Relaxed structures from a DFT study of the reaction O-SiHMe2* + H → O-SiMe2* + H2 (hydrogen abstraction by a radical; following O-H* + SiH2Me2 → O-SiHMe2* + H2; the grafted Si is bonded to one O of the surface) on α-cristobalite SiO2(101) with 4.9 single silanols per nm²

They can include metastable forms, forms that only their symmetry keeps from distorting, and reference structures, such as a clean host or a free molecule. Many lattices were held, and may come from another functional. Learned potentials proposed many of the starting structures, and made any amorphous part.

A slab (2 C, 21 H, 64 O and 33 Si atoms, net moment 1 μB), relaxed in r2SCAN+rVV10 with the first 40 atoms held:
120
Lattice="12.8567 0 0 -2.0524 12.6918 0 0 0 25" pbc="T T F"
H 7.08 2.814 6
H 3.353 5.987 6
H -0.375 9.16 6
H 8.755 12.333 6
H 1.73 0.184 6.474
H 10.859 3.357 6.474
H 7.132 6.53 6.474
H 3.405 9.703 6.474
O 5.86 1.102 7.332
O 2.133 4.275 7.332
O 11.262 7.448 7.332
O 7.535 10.621 7.332
Si 6.589 2.542 7.355
Si 2.862 5.715 7.355
Si -0.866 8.888 7.355
Si 8.264 12.061 7.355
Si 2.254 0.294 7.843
O 9.266 0.518 7.774
Si 11.383 3.467 7.843
O 5.539 3.691 7.774
Si 7.656 6.64 7.843
O 1.812 6.864 7.774
Si 3.929 9.813 7.843
O 10.942 10.037 7.774
O 0 2.816 7.898
O 9.129 5.989 7.898
O 5.402 9.162 7.898
O 1.675 12.335 7.898
Si 5.232 0.017 8.345
O 2.383 1.84 8.29
Si 1.505 3.19 8.345
O 11.512 5.013 8.29
Si 10.634 6.363 8.345
O 7.785 8.186 8.29
Si 6.907 9.536 8.345
O 4.058 11.358 8.29
O 7.806 2.577 8.414
O 4.078 5.75 8.414
O 0.351 8.923 8.414
O 9.48 12.096 8.414
Si 10.775 11.238 8.849
Si 9.108 1.72 8.853
O 10.409 2.677 8.865
Si 5.379 4.893 8.855
O 6.681 5.848 8.865
Si 1.65 8.065 8.854
O 2.953 9.019 8.867
O -0.773 12.187 8.868
O 5.252 0.624 9.843
O 1.534 3.83 9.824
O 10.672 7.012 9.819
O 6.93 10.175 9.825
O 10.524 10.664 10.336
O 8.935 1.152 10.354
O 5.192 4.33 10.36
O 1.447 7.49 10.352
O 0.133 2.117 11.236
O 9.217 5.325 11.203
O 5.469 8.509 11.233
Si 4.619 0.385 11.308
Si 0.879 3.555 11.267
Si 9.996 6.745 11.253
Si 6.263 9.924 11.268
O 1.755 11.673 11.303
O 3.613 1.606 11.645
O -0.164 4.741 11.609
O 8.967 7.938 11.592
O 5.255 11.135 11.612
Si 9.421 1.366 11.887
Si 5.677 4.539 11.894
Si 1.923 7.677 11.889
Si 11.044 10.828 11.857
O -0.345 10.173 11.989
O 10.894 0.752 12.129
O 7.152 3.931 12.129
O 3.401 7.073 12.112
O 9.539 2.932 12.268
O 5.787 6.104 12.283
O 2.025 9.233 12.31
O -1.66 12.381 12.278
O 5.78 0.392 12.433
Si 12.448 1.09 12.379
O 2.044 3.599 12.388
Si 8.7 4.306 12.362
O 11.154 6.753 12.384
Si 4.939 7.476 12.37
O 7.427 9.923 12.391
Si 1.167 10.604 12.368
Si -0.392 5.875 12.745
Si 8.739 9.051 12.749
O 8.366 0.597 12.83
Si 3.367 2.748 12.768
O 4.636 3.748 12.848
O 0.884 6.868 12.835
O 10.016 10.045 12.833
Si 5.077 12.249 12.783
O -0.172 1.779 13.838
O 8.927 5.026 13.81
O 5.106 8.183 13.831
O 1.273 11.255 13.839
H 0.735 1.739 14.178
O 2.992 2.077 14.204
H 9.829 4.971 14.16
O -0.752 5.167 14.168
H 6.005 8.202 14.192
O 8.41 8.317 14.163
H 4.783 10.594 14.248
O 4.958 11.542 14.233
H -0.381 4.292 14.333
H 8.705 7.403 14.263
H 3.493 1.312 14.506
H -0.151 8.682 14.831
H -1.356 9.966 15.038
C -0.424 9.558 15.436
Si 0.966 10.804 15.412
H 2.883 9.262 15.552
C 2.532 10.115 16.15
H 3.325 10.865 16.178
H -0.611 9.216 16.457
H 2.354 9.764 17.169

A slab (2 C, 21 H, 64 O and 33 Si atoms, net moment 1 μB), relaxed in r2SCAN+rVV10 with the first 40 atoms held:
120
Lattice="12.8567 0 0 -2.0524 12.6918 0 0 0 25" pbc="T T F"
H 7.08 2.814 6
H 3.353 5.987 6
H -0.375 9.16 6
H 8.755 12.333 6
H 1.73 0.184 6.474
H 10.859 3.357 6.474
H 7.132 6.53 6.474
H 3.405 9.703 6.474
O 5.86 1.102 7.332
O 2.133 4.275 7.332
O 11.262 7.448 7.332
O 7.535 10.621 7.332
Si 6.589 2.542 7.355
Si 2.862 5.715 7.355
Si -0.866 8.888 7.355
Si 8.264 12.061 7.355
Si 2.254 0.294 7.843
O 9.266 0.518 7.774
Si 11.383 3.467 7.843
O 5.539 3.691 7.774
Si 7.656 6.64 7.843
O 1.812 6.864 7.774
Si 3.929 9.813 7.843
O 10.942 10.037 7.774
O 0 2.816 7.898
O 9.129 5.989 7.898
O 5.402 9.162 7.898
O 1.675 12.335 7.898
Si 5.232 0.017 8.345
O 2.383 1.84 8.29
Si 1.505 3.19 8.345
O 11.512 5.013 8.29
Si 10.634 6.363 8.345
O 7.785 8.186 8.29
Si 6.907 9.536 8.345
O 4.058 11.358 8.29
O 7.806 2.577 8.414
O 4.078 5.75 8.414
O 0.351 8.923 8.414
O 9.48 12.096 8.414
Si 10.775 11.238 8.849
Si 9.108 1.72 8.853
O 10.41 2.677 8.865
Si 5.379 4.894 8.855
O 6.682 5.848 8.865
Si 1.65 8.065 8.853
O 2.954 9.02 8.868
O -0.772 12.187 8.868
O 5.249 0.621 9.845
O 1.535 3.831 9.823
O 10.674 7.013 9.818
O 6.929 10.176 9.825
O 10.526 10.664 10.337
O 8.934 1.153 10.354
O 5.194 4.33 10.359
O 1.446 7.488 10.35
O 0.136 2.115 11.233
O 9.219 5.326 11.202
O 5.468 8.512 11.234
Si 4.619 0.386 11.312
Si 0.879 3.554 11.266
Si 9.998 6.745 11.252
Si 6.263 9.926 11.269
O 1.754 11.674 11.316
O 3.615 1.609 11.65
O -0.168 4.737 11.608
O 8.97 7.94 11.59
O 5.255 11.136 11.616
Si 9.423 1.367 11.886
Si 5.681 4.542 11.892
Si 1.924 7.672 11.886
Si 11.045 10.828 11.858
O -0.345 10.172 11.993
O 10.896 0.752 12.126
O 7.155 3.932 12.128
O 3.403 7.069 12.107
O 9.542 2.933 12.267
O 5.792 6.107 12.28
O 2.025 9.228 12.309
O -1.658 12.382 12.28
O 5.782 0.395 12.434
Si 12.449 1.09 12.377
O 2.044 3.601 12.387
Si 8.703 4.307 12.36
O 11.156 6.753 12.383
Si 4.939 7.476 12.369
O 7.428 9.923 12.391
Si 1.167 10.599 12.374
Si -0.392 5.872 12.743
Si 8.74 9.051 12.748
O 8.369 0.599 12.832
Si 3.37 2.756 12.768
O 4.638 3.755 12.846
O 0.888 6.86 12.832
O 10.016 10.047 12.835
Si 5.079 12.252 12.786
O -0.174 1.784 13.834
O 8.929 5.027 13.809
O 5.102 8.18 13.832
O 1.277 11.237 13.851
H 0.729 1.731 14.183
O 2.997 2.093 14.208
H 9.832 4.974 14.158
O -0.752 5.164 14.166
H 6 8.207 14.19
O 8.414 8.314 14.162
O 4.964 11.552 14.238
H -0.386 4.285 14.327
H 8.699 7.396 14.254
H 4.755 10.611 14.26
H 3.533 1.361 14.531
H 0.045 8.559 14.873
H -1.28 9.734 14.952
C -0.341 9.43 15.42
Si 0.939 10.789 15.418
H 2.933 9.376 15.688
C 2.524 10.239 16.23
H 3.277 11.03 16.231
H -0.557 9.114 16.444
H 2.342 9.933 17.263
